Relaxed point defects in Ta5N6 (P63/mcm)

Each is one defect in a periodic cell, named by the atoms that it adds and removes. Nearby atoms may have rearranged, and its site needn't be the most stable one. Unless it was free, the lattice is the bulk crystal's, which may come from another functional.

Lu in place of one Ta atom (LuN48Ta39), relaxed in r2SCAN:
88
Lattice="-10.3705 0 0 5.1852 -8.9811 0 0 0 10.4211" pbc="T T T"
Ta -2.587 -7.487 0
Ta 2.587 -7.487 0
Lu -5.185 -5.987 0
Ta 0 -5.987 0
Ta -5.185 -2.988 0
Ta 0 -2.994 0
Ta -7.778 -1.497 0
Ta -2.593 -1.497 0
N -4.238 -7.482 1.315
N 0.88 -7.45 1.271
N 3.417 -6.061 1.315
N -1.704 -6.026 1.268
N 0.82 -4.492 1.265
N -4.365 -4.42 1.315
N -6.892 -2.954 1.268
N -1.708 -2.955 1.265
N -9.483 -1.534 1.265
N -4.3 -1.528 1.271
N -6.951 -0.003 1.271
N -1.774 -0.001 1.268
Ta -6.019 -7.533 2.618
Ta -0.838 -7.528 2.612
Ta 1.739 -5.951 2.619
Ta -3.43 -5.937 2.618
Ta -6.107 -4.492 2.618
Ta -0.916 -4.49 2.607
Ta -3.431 -3.022 2.619
Ta 1.754 -3.039 2.607
Ta -6.025 -1.452 2.612
Ta -0.838 -1.452 2.607
Ta -8.679 -0.009 2.619
Ta -3.508 -0.001 2.612
N 0.818 -4.488 3.947
N -1.703 -2.955 3.947
N 0.885 -1.538 3.947
N -4.297 -7.452 3.953
N 0.879 -7.454 3.954
N -1.706 -6.02 3.951
N 3.473 -6.024 3.953
N -4.361 -4.486 3.953
N -6.897 -2.958 3.951
N -4.302 -1.525 3.954
N -6.948 -0.002 3.954
N -1.768 -0.004 3.951
Ta -2.592 -7.485 5.211
Ta 2.592 -7.485 5.211
Ta -5.185 -5.987 5.211
Ta 0 -5.985 5.211
Ta -5.185 -2.993 5.211
Ta 0 -2.994 5.211
Ta -7.78 -1.498 5.211
Ta -2.591 -1.498 5.211
N -0.879 -7.454 6.467
N 4.297 -7.452 6.468
N -3.473 -6.024 6.468
N 1.706 -6.02 6.47
N -6.01 -4.486 6.468
N -0.818 -4.488 6.474
N -3.474 -2.958 6.47
N 1.703 -2.955 6.474
N -6.068 -1.525 6.467
N -0.885 -1.538 6.474
N -8.602 -0.004 6.47
N -3.423 -0.002 6.467
Ta -4.351 -7.533 7.803
Ta 0.838 -7.528 7.809
Ta -1.739 -5.951 7.802
Ta -6.941 -5.937 7.803
Ta -4.263 -4.492 7.803
Ta 0.916 -4.49 7.814
Ta -6.94 -3.022 7.802
Ta -1.754 -3.039 7.814
Ta -4.345 -1.452 7.809
Ta 0.838 -1.452 7.814
Ta -6.863 -0.001 7.809
Ta -1.691 -0.009 7.802
N -0.88 -7.45 9.15
N 4.238 -7.482 9.106
N -3.417 -6.061 9.106
N -6.006 -4.42 9.106
N -6.071 -1.528 9.15
N -3.42 -0.003 9.15
N 1.704 -6.026 9.153
N -0.82 -4.492 9.156
N -8.662 -2.955 9.156
N -3.478 -2.954 9.153
N -0.888 -1.534 9.156
N -8.597 -0.001 9.153

Lu in place of one N atom (LuN47Ta40), relaxed in r2SCAN:
88
Lattice="-10.3705 0 0 5.1852 -8.9811 0 0 0 10.4211" pbc="T T T"
Ta 2.622 -7.477 0.025
Ta 0.02 -5.987 0.042
Ta -5.165 -2.994 0.042
Ta -2.563 -1.504 0.025
N -4.324 -4.509 1.244
N 0.861 -4.473 1.244
N 0.91 -7.452 1.279
N -4.275 -7.448 1.251
N -6.861 -6.017 1.262
N -1.684 -6.032 1.27
N -1.676 -2.964 1.262
N -6.87 -2.949 1.27
N -9.46 -1.533 1.251
N -4.276 -1.529 1.279
N -6.891 0 1.258
N -1.739 0 1.27
Ta -5.996 -7.513 2.574
Ta -0.806 -7.53 2.613
Ta -3.395 -5.954 2.597
Ta 1.788 -5.942 2.601
Ta -6.061 -4.494 2.586
Ta -0.875 -4.487 2.586
Ta -8.58 -3.027 2.597
Ta -3.398 -3.039 2.601
Ta -5.992 -1.452 2.613
Ta -0.81 -1.468 2.574
Ta -8.636 0 2.564
Ta -3.469 0 2.613
N -4.248 -7.415 3.928
N -1.68 -6.041 3.937
N -4.305 -4.481 3.884
N 0.88 -4.5 3.884
N -6.866 -2.94 3.937
N -9.434 -1.566 3.928
N -6.936 0 3.926
N 0.897 -7.44 3.952
N -6.859 -6.031 3.953
N -1.674 -2.95 3.953
N -4.288 -1.542 3.952
N -1.778 0 3.961
Ta 2.515 -7.4 5.221
Ta -0.058 -5.906 5.194
Ta -5.127 -5.835 5.235
Ta -5.243 -3.075 5.194
Ta 0.058 -3.146 5.235
Ta -2.671 -1.581 5.221
Lu -10.325 0 5.281
Ta -2.546 -7.59 5.363
Ta -7.731 -1.391 5.363
N -6.103 -7.388 6.515
N -0.824 -7.412 6.513
N -3.479 -5.981 6.51
N 1.704 -6.016 6.504
N -3.481 -2.965 6.504
N 1.707 -3 6.51
N -6.009 -1.569 6.513
N -0.917 -1.593 6.515
N -3.374 0 6.491
N -6.032 -4.492 6.558
N -0.847 -4.489 6.558
Ta 0.856 -7.531 7.847
Ta -1.736 -5.938 7.845
Ta -6.921 -3.043 7.845
Ta -4.329 -1.45 7.847
Ta -6.819 0 7.757
Ta -4.342 -7.468 7.881
Ta 3.431 -5.95 7.861
Ta -4.259 -4.475 7.852
Ta 0.926 -4.506 7.852
Ta -1.754 -3.031 7.861
Ta 0.843 -1.513 7.881
Ta -1.685 0 7.885
N -8.566 0 9.1
N 4.279 -7.497 9.194
N -0.872 -7.431 9.172
N -3.403 -5.986 9.19
N 1.721 -6.031 9.19
N -6.003 -4.484 9.198
N -0.818 -4.497 9.198
N -8.588 -2.995 9.19
N -3.464 -2.95 9.19
N -6.058 -1.55 9.172
N -0.906 -1.485 9.194
N -3.418 0 9.193
Ta -2.567 -7.507 10.41
Ta -5.155 -6.012 10.365
Ta 0.03 -2.969 10.365
Ta -7.753 -1.474 10.41
